Relaxed structures: amorphous Zr57Ta27Si10Nb6 oxide

A learned potential made each cell by melting and quenching, and DFT then relaxed it at 0 K.

A cell of the glass, with its volume free (Nb2O67Si3Ta8Zr18), relaxed in r2SCAN+rVV10:
98
Lattice="10.8796 0 0 0 10.8796 0 0 0 10.8796" pbc="T T T"
Zr 8.903 2.147 0.125
Zr 3.149 1.743 0.274
O 1.847 0.255 0.416
Zr 1.094 5.138 0.402
Si 0.382 10.521 0.534
O 5.178 3.16 0.67
O 1.563 3.048 0.913
O 7.661 5.562 1.095
O 3.007 5.221 1.193
O 8.543 7.993 1.164
Ta 10.401 7.993 1.268
O 4.957 7.295 1.369
Zr 4.915 5.197 1.457
O 1.274 7.069 1.474
O 7.439 2.295 1.935
O 10.853 9.792 1.929
O 3.984 1.288 2.022
O 9.915 2.139 2.002
O 0.152 4.832 2.223
Nb 5.664 2.138 2.561
Ta 0.629 2.969 2.692
Zr 8.047 6.698 2.743
O 3.474 9.133 2.699
O 10.071 7.135 2.993
O 5.066 3.86 3.108
O 5.933 0.327 3.197
O 5.95 6.035 3.211
O 1.869 1.716 3.44
Zr 1.342 6.235 3.373
O 6.983 8.339 3.351
Zr 4.828 7.864 3.473
Zr 3.531 10.814 3.624
O 1.971 4.31 3.695
O 8.005 4.764 3.848
Zr 8.649 2.345 3.85
O 8.645 0.381 3.982
O 10.4 3.098 4.309
O 3.311 6.649 4.257
Zr 7.17 10.057 4.402
O 4.225 1.716 4.556
O 6.644 2.659 4.626
Ta 6.261 4.717 4.693
O 4.996 9.51 4.806
Zr 2.664 3.028 4.998
O 0.69 6.681 5.142
O 2.227 10.555 5.238
O 4.507 4.123 5.541
O 5.656 6.562 5.613
O 1.117 2.005 5.981
O 7.248 8.61 6.091
O 6.687 0.333 6.209
O 9.005 6.617 6.184
Zr 5.244 1.825 6.311
Zr 3.695 6.047 6.293
O 8.837 1.772 6.399
O 2.094 4.607 6.462
O 7.041 4.832 6.504
Ta 2.168 0.466 6.87
Zr 0.078 6.193 6.891
O 3.897 8.142 6.908
O 4.144 0.079 7.021
O 3.281 2.271 6.989
Nb 7.379 6.676 6.979
Zr 5.571 9.341 6.966
Ta 10.492 2.38 7.24
O 10.371 4.223 7.224
O 0.239 0.319 7.407
O 2.029 6.878 7.556
O 10.494 7.834 7.947
Ta 7.814 0.956 7.95
O 6.273 2.411 7.985
O 4.222 4.874 8.04
O 1.93 9.612 8.032
Si 2.766 8.212 8.097
O 8.73 10.235 8.132
Ta 2.457 3.846 8.268
O 6.12 7.732 8.289
O 1.194 2.408 8.539
O 6.228 10.553 8.5
Zr 10.579 9.612 8.561
O 9.247 2.024 8.79
O 8.13 6.093 8.767
O 1.475 5.045 9.289
Zr 5.559 3.752 9.494
O 3.496 8.089 9.531
O 3.599 3.026 9.599
O 7.553 3.676 10.117
Si 6.047 10.82 10.101
O 7.351 0.953 10.164
O 4.649 0.671 10.324
O 5.505 5.598 10.324
Zr 5.287 7.696 10.271
Ta 8.654 5.292 10.396
O 0.248 9.117 10.488
O 10.149 0.558 10.697
O 9.986 3.921 10.693
O 10.247 6.43 10.794
O 6.148 9.408 10.841

A cell of the glass, with its volume free (Nb2O67Si3Ta8Zr18), relaxed in r2SCAN+rVV10:
98
Lattice="10.6569 0 0 0 10.6569 0 0 0 10.6569" pbc="T T T"
O 8.489 4.321 0.039
Zr 6.302 4.949 0.152
Zr 5.903 0.565 0.29
O 9.931 2.336 0.395
Zr 10.611 4.568 0.353
O 2.422 8.059 0.405
O 6.338 9.154 0.385
O 1.674 3.337 0.49
O 4.087 2.118 0.71
Si 7.61 8.188 0.698
O 4.107 9.96 0.706
O 1.68 0.581 0.819
O 10.456 6.745 1.075
O 6.746 6.856 1.117
Zr 4.635 7.975 1.247
O 4.754 4.469 1.725
Ta 3.064 3.396 1.924
O 8.38 8.652 2.074
O 6.327 0.927 2.199
O 7.178 4.395 2.297
O 2.351 5.124 2.348
O 10.014 4.26 2.4
O 0.374 9.461 2.37
Ta 10.168 7.805 2.662
O 1.389 2.37 2.792
Ta 1.242 0.441 2.87
Si 8.569 4.806 2.975
O 8.675 6.409 3.046
O 3.444 7.528 2.979
O 5.626 8.677 3.059
O 2.863 10.509 3.386
O 8.839 1.826 3.486
Zr 5.501 4.444 3.647
O 3.751 3.042 3.661
O 0.681 6.791 3.75
Ta 7.179 1.097 3.845
Ta 2.448 6.202 3.943
Zr 7.325 7.854 3.86
Zr 10.573 3.088 4.153
O 6.28 6.204 4.296
O 6.434 2.847 4.414
Zr 4.212 9.364 4.431
O 7.66 9.947 4.357
O 0.302 0.838 4.525
O 8.749 4.26 4.507
O 9.49 8.256 4.455
O 1.431 4.372 4.736
O 5.428 0.186 4.933
O 3.862 5.219 4.867
O 2.653 7.551 5.511
Nb 3.009 3.638 5.875
O 7.551 1.337 6.071
Zr 7.618 3.359 6.118
O 7.54 7.878 6.082
O 1.817 2.127 6.197
O 5.121 8.62 6.219
O 2.965 9.993 6.15
O 9.923 2.979 6.252
Zr 9.585 7.404 6.286
Zr 6.913 9.993 6.318
O 4.289 2.401 6.499
O 6.05 4.534 6.459
Zr 10.491 1.011 6.634
O 0.253 5.846 6.682
O 8.439 5.641 6.824
O 9.241 10.08 6.757
Zr 6.374 6.33 7.158
Ta 3.277 8.268 7.154
Zr 3.195 0.952 7.369
O 2.776 4.602 7.415
Nb 9.95 4.68 7.741
O 4.413 6.833 7.807
O 1.208 0.556 8.022
O 9.987 8.14 8.056
O 8.212 3.388 8.172
O 7.057 9.694 8.267
O 2.007 7.474 8.354
O 9.622 1.23 8.703
O 3.34 9.731 8.658
Zr 8.914 9.872 8.865
O 0.249 3.527 8.954
O 6.667 5.842 9.029
O 4.998 1.261 9.087
O 2.726 2.167 9.082
Zr 3.232 5.709 9.147
O 9.848 5.792 9.241
O 4.508 4.074 9.607
Zr 0.807 1.735 9.828
Si 4.175 2.501 9.765
Zr 0.331 7.46 9.769
Ta 8.35 2.508 9.913
O 0.512 9.555 9.937
O 1.508 5.72 10.131
O 8.738 8.247 10.215
O 7.861 0.589 10.309
Ta 2.43 9.738 10.382
O 6.556 2.75 10.574
O 4.498 6.454 10.611

A cell of the glass, with its volume free (NbO69Si4Ta9Zr18), relaxed in r2SCAN+rVV10:
101
Lattice="10.8334 0 0 0 10.8334 0 0 0 10.8334" pbc="T T T"
Zr 4.507 2.004 0.148
O 4.561 9.015 0.114
O 2.408 2.597 0.155
O 7.763 10.034 0.234
O 1.848 8.696 0.333
O 7.726 4.376 0.417
Zr 10.725 7.156 0.462
Si 3.312 7.992 0.528
O 8.475 1.753 0.836
O 0.741 0.547 0.903
O 1.626 6.151 0.915
O 4.835 3.711 0.985
O 6.158 6.427 1
O 10.283 5.059 1.2
Ta 9.297 3.467 1.486
O 3.52 0.809 1.656
O 5.931 1.347 1.821
Zr 7.576 0.012 1.995
Zr 6.348 4.56 2.005
O 1.893 3.994 2.067
O 3.603 7.487 2.07
Zr 1.825 1.918 2.161
O 10.352 7.833 2.297
O 10.544 2.4 2.467
Zr 5.715 7.74 2.626
O 7.727 8.476 2.717
O 5.688 9.836 2.683
Zr 2.146 5.788 2.839
O 8.111 3.892 2.924
O 9.481 10.234 2.986
Ta 4.714 0.593 3.216
Si 9.274 8.612 3.205
O 8.142 1.405 3.438
O 6.381 6.034 3.51
O 1.223 0.414 3.59
O 3.431 2.119 3.777
O 5.744 3.633 3.869
O 0.593 5.609 4.034
Zr 10.078 1.129 4.112
O 3.356 4.848 4.256
O 3.576 10.185 4.258
O 4.557 7.391 4.444
O 1.024 2.893 4.52
O 5.971 0.919 4.698
Zr 7.262 2.694 4.709
O 9.421 8.24 4.783
O 9.381 2.853 5.121
Zr 5.191 5.376 5.064
Ta 1.965 10.558 5.245
Ta 2.851 3.156 5.335
Ta 10.678 4.348 5.257
O 8.998 5.358 5.267
O 1.064 8.858 5.319
O 8.615 0.193 5.692
O 0.253 0.548 5.91
Si 10.511 8.249 5.978
O 5.977 9.297 6.107
O 2.701 1.429 6.245
Zr 4.278 8.284 6.24
O 1.595 4.385 6.339
O 6.797 4.41 6.266
Ta 6.952 0.022 6.494
O 4.3 3.724 6.462
O 10.721 6.782 6.613
O 6.647 1.886 6.822
O 4.958 6.423 6.776
O 3.023 9.833 6.793
Nb 8.411 5.193 7.083
O 9.997 9.14 7.241
O 10.238 4.421 7.265
O 2.366 6.839 7.362
Ta 10.021 0.279 7.55
O 9.29 1.956 7.745
Ta 0.975 5.66 7.82
O 8.063 6.686 8.047
Zr 5.823 3.268 8.102
O 7.919 10.426 8.069
Zr 3.264 0.542 8.194
O 1.049 0.289 8.353
O 4.278 8.171 8.405
O 7.919 4.068 8.634
Zr 3.887 6.095 8.619
O 5.172 10.514 8.681
O 4.132 2.276 8.826
O 2.311 4.7 8.973
O 5.566 5.065 9.085
Si 5.199 9.045 9.418
O 0.18 5.931 9.513
O 6.598 8.211 9.488
O 9.798 0.197 9.571
Zr 8.544 9.076 9.601
O 6.477 2.175 9.743
Zr 8.568 2.197 9.665
O 2.827 0.001 10.017
O 10.566 8.789 10.046
Zr 7.229 6.014 10.055
Ta 0.959 10.366 10.276
O 10.276 3.162 10.429
O 3.607 6.721 10.414
O 8.736 7.187 10.651
Zr 1.228 4.277 10.803

A cell of the glass, with its volume free (Nb3O70Si2Ta9Zr18), relaxed in r2SCAN+rVV10:
102
Lattice="11.074 0 0 0 11.074 0 0 0 11.074" pbc="T T T"
O 3.271 10.796 0.026
O 3.728 8.138 0.092
O 1.302 6.636 0.478
Ta 5.094 9.663 0.509
O 6.025 0.202 0.571
Zr 5.96 5.046 0.784
O 1.018 9.316 0.753
O 8.183 5.338 0.991
O 1.673 1.345 1.16
O 10.021 2.561 1.249
O 1.446 3.841 1.266
O 9.682 7.622 1.341
Ta 9.738 4.458 1.614
O 6.407 8.728 1.615
O 3.862 4.602 1.677
Zr 6.25 1.815 1.769
O 4.35 2.036 1.758
Nb 1.963 10.596 1.858
Zr 0.473 7.487 2.177
O 5.617 6.367 2.298
O 3.946 10.072 2.305
O 8.062 0.828 2.55
Zr 2.652 2.748 2.458
O 6.566 3.77 2.536
O 10.791 5.523 2.696
O 0.283 11 2.679
Zr 10.133 1.375 3.006
O 1.719 9.003 3.034
O 2.219 6.556 3.157
O 9.168 3.583 3.433
Ta 6.419 7.889 3.384
Zr 4.005 5.68 3.47
O 7.848 6.508 3.496
O 2.793 0.86 3.56
O 0.489 2.738 3.76
O 8.297 9.075 3.799
O 5.887 1.092 3.851
O 5.954 9.747 4.032
O 3.141 3.872 4.116
O 4.637 7.631 4.129
Ta 4.332 10.92 4.097
Ta 7.693 10.898 4.202
Zr 7.348 4.51 4.266
O 11.039 7.636 4.3
O 9.431 0.434 4.654
Zr 2.094 7.937 4.699
Ta 10.643 3.987 4.947
O 5.571 5.258 4.914
Zr 9.114 7.448 4.927
O 3.188 9.639 5.107
O 9.238 5.349 5.335
O 6.946 7.669 5.483
O 7.239 2.989 5.612
O 1.167 4.713 5.663
O 3.18 6.417 5.699
O 7.243 0.23 6.037
O 4.667 0.271 6.022
O 4.597 2.772 5.991
Ta 2.896 3.496 6.025
Zr 5.264 6.927 6.247
O 10.304 2.774 6.285
Ta 6.119 1.733 6.439
O 1.9 2.065 6.606
O 9.623 8.505 6.617
O 1.398 8.052 6.725
O 1.111 10.666 6.896
Zr 3.359 10.105 7.125
Zr 1.832 6.063 7.417
O 3.143 4.539 7.515
O 4.34 8.385 7.497
Nb 11.054 9.189 7.539
Zr 0.267 1.455 7.584
O 0.001 5.568 7.866
O 5.81 6.242 7.979
O 10.008 10.893 8.219
O 6.212 2.123 8.274
O 3.883 0.484 8.495
O 10.542 2.661 9.026
O 7.949 3.899 9.034
Zr 9.795 4.66 9.047
O 2.337 9.71 8.978
O 2.668 6.69 9.185
O 0.045 8.429 9.191
O 1.463 1.076 9.438
Zr 4.916 7.232 9.438
Si 2.778 0.131 9.6
Si 7.091 2.649 9.55
O 9.138 6.549 9.683
O 7.977 1.312 9.908
O 1.892 3.754 9.855
O 5.66 9.132 9.895
Nb 9.129 10.926 9.937
O 4.544 5.376 10.432
Zr 1.835 8.229 10.354
O 8.451 9.232 10.447
O 6.561 6.779 10.791
Zr 0.599 2.518 10.853
O 10.513 4.541 10.908
O 10.41 0.384 10.995
O 6.392 3.057 10.982
Zr 2.59 5.078 11.063
Ta 8.378 7.409 11.067

A cell of the glass, with its volume free (NbO69Si4Ta9Zr18), relaxed in r2SCAN+rVV10:
101
Lattice="10.877 0 0 0 10.877 0 0 0 10.877" pbc="T T T"
O 4.644 0.143 0.141
O 7.986 3.801 0.129
O 4.543 8.263 0.12
Ta 10.828 6.237 0.183
Zr 8.784 8.923 0.151
Zr 2.187 3.199 0.361
O 10.109 2.327 0.846
Zr 1.274 10.455 0.922
O 9.017 6.827 1.072
Ta 5.421 9.585 1.102
O 4.004 3.033 1.361
Zr 6.163 3.146 1.366
O 6.462 5.223 1.55
O 7.114 8.486 1.579
O 0.678 8.618 1.699
O 8.863 10.283 1.83
O 0.604 6.054 2.111
O 1.571 3.385 2.33
O 2.801 10.492 2.312
O 6.399 0.078 2.401
Zr 9.502 1.396 2.439
O 7.652 2.39 2.595
O 0.456 0.426 2.734
Si 1.139 7.484 2.781
O 2.778 7.455 2.826
O 4.913 8.961 2.858
O 9.208 4.997 3.081
Zr 7.604 6.005 3.081
Ta 7.601 9.587 3.202
O 5.349 2.377 3.273
Zr 3.39 3.191 3.371
O 4.019 5.014 3.443
Zr 0.139 4.352 3.605
Si 3.832 8.236 3.77
Ta 1.89 10.853 3.935
O 8.431 0.464 4.127
O 10.219 2.54 4.108
O 7.223 7.796 4.062
O 9.292 9.088 4.083
Nb 6.672 1.455 4.222
O 0.663 7.602 4.301
O 2.578 1.541 4.474
O 2.943 9.273 4.742
O 4.638 7.266 4.782
O 6.363 10.374 4.781
O 1.822 4.457 4.876
O 6.972 5.362 4.872
O 0.614 10.244 5.32
O 4.202 3.371 5.397
Zr 3.747 5.446 5.359
O 7.491 2.697 5.476
O 10.324 4.689 5.589
Ta 9.51 9.944 5.723
Zr 6.521 7.333 5.943
O 5.238 1.14 5.95
O 2.262 6.606 6.172
Zr 1.42 8.366 6.167
Zr 9.678 2.73 6.278
O 9.46 0.772 6.499
O 7.775 9.198 6.455
Si 4.299 2.328 6.629
O 5.314 5.65 6.743
Zr 6.996 4.369 6.789
Ta 1.011 4.922 6.772
O 10.318 8.543 6.777
Ta 6.06 10.351 6.783
O 5.326 8.664 6.934
O 7.91 6.374 7.127
O 2.907 4.531 7.343
O 3.036 1.679 7.379
O 0.347 3.313 7.563
O 5.309 3.156 7.656
O 8.555 3.609 7.757
O 0.205 6.293 7.757
O 2.399 9.047 7.871
O 7.083 0.441 8.049
O 0.518 0.106 8.311
Zr 9.311 7.429 8.281
O 4.689 10.775 8.378
Ta 4.408 4.868 8.59
Zr 2.445 0.21 8.666
O 4.11 6.676 8.739
O 9.076 9.598 8.879
O 6.281 5.022 9.146
Si 10.033 0.013 9.175
O 9.326 1.455 9.236
Ta 6.009 0.588 9.662
O 9.384 5.53 9.693
O 7.734 7.602 9.703
Zr 2.979 7.948 9.689
Zr 9.584 3.292 9.964
O 3.434 4.189 10.001
O 10.397 7.831 10.045
O 2.382 9.775 10.314
O 6.113 2.263 10.427
O 1.914 1.38 10.492
Zr 7.491 5.782 10.586
O 1.735 6.724 10.588
O 6.956 10.134 10.617
O 0.479 4.368 10.663
O 10.382 10.464 10.743

A cell of the glass, with its volume free (Nb2O67Si3Ta8Zr18), relaxed in r2SCAN+rVV10:
98
Lattice="11.1251 0 0 0 11.1251 0 0 0 11.1251" pbc="T T T"
O 9.741 2.53 0.216
O 2.145 9.527 0.181
Zr 9.734 6.71 0.365
Zr 3.823 10.589 0.354
O 3.119 6.548 0.534
Ta 5.069 6.824 0.486
O 1.08 4.034 0.696
O 6.23 2.857 0.874
O 4.738 8.793 0.852
O 0.097 0.384 1.062
Zr 9.988 9.89 1.123
O 3.496 3.721 1.196
O 8.09 10.154 1.31
O 9.603 5.091 1.515
O 0.71 6.58 1.483
Ta 10.572 3.469 1.62
O 6.555 7.282 1.685
Zr 6.399 9.509 1.93
O 5.302 0.035 2.015
O 2.859 0.087 2.099
Zr 2.378 5.232 2.139
O 4.715 5.784 2.212
O 9.674 7.709 2.2
Zr 5.236 3.708 2.352
O 0.641 2.319 2.645
Zr 1.085 0.372 2.864
O 10.615 10.088 3.113
O 9.488 3.002 3.222
O 0.556 4.723 3.285
Ta 10.824 6.6 3.299
O 6.694 4.73 3.632
O 1.795 7.005 3.642
Zr 6.081 6.732 3.706
Zr 4.203 0.425 3.764
O 5.077 2.354 3.818
O 3.378 4.285 3.785
O 6.667 8.753 3.751
O 4.062 9.495 3.854
O 2.407 1.656 4.162
O 9.43 5.699 4.211
O 1.56 9.813 4.449
Zr 8.384 3.966 4.553
O 4.374 7.046 4.59
Ta 2.875 8.297 4.613
Zr 0.429 2.885 4.666
O 10.751 7.855 4.841
O 11.089 0.836 4.948
O 6.024 11.113 4.872
Ta 10.717 10.109 5.075
Nb 3.518 3.069 5.273
O 8.872 9.919 5.318
O 7.107 7.243 5.635
Zr 6.936 9.495 5.675
O 4.037 1.228 5.852
O 7.655 2.47 5.901
O 10.054 3.387 5.852
O 1.851 3.55 5.974
Zr 5.981 1.436 6.4
O 7.979 4.904 6.497
Si 10.766 7.686 6.486
O 2.842 8.38 6.51
O 4.912 3.575 6.569
Si 7.932 6.472 6.778
O 11.114 9.234 6.805
O 0.684 6.53 6.924
O 9.326 7.236 7.078
O 5.427 8.991 7.189
O 7.077 10.961 7.182
Zr 8.812 3.129 7.573
O 4.427 6.297 7.807
Ta 3.837 8.058 8.08
O 7.118 6.475 8.212
O 5.375 1.028 8.36
O 10.194 4.446 8.351
Zr 5.468 4.672 8.422
Ta 0.609 5.407 8.492
O 9.753 1.703 8.564
O 7.027 3.245 8.735
Ta 5.925 10.299 8.712
O 7.535 9.12 8.866
O 1.975 4.314 9.017
O 2.313 7.488 9.089
O 4.04 9.793 9.156
Si 7.121 7.654 9.371
O 4.395 3.403 9.484
O 5.551 7.857 9.794
O 1.253 1.622 9.995
O 0.064 6.268 10.031
Nb 10.556 1.195 10.203
Zr 5.76 1.996 10.268
O 9.767 10.708 10.288
O 5.596 5.462 10.462
O 8.075 7.104 10.528
O 6.025 11.006 10.526
Zr 2.591 3.041 10.553
O 3.868 1.411 10.862
Zr 1.548 7.74 10.952
O 10.737 8.447 11.072
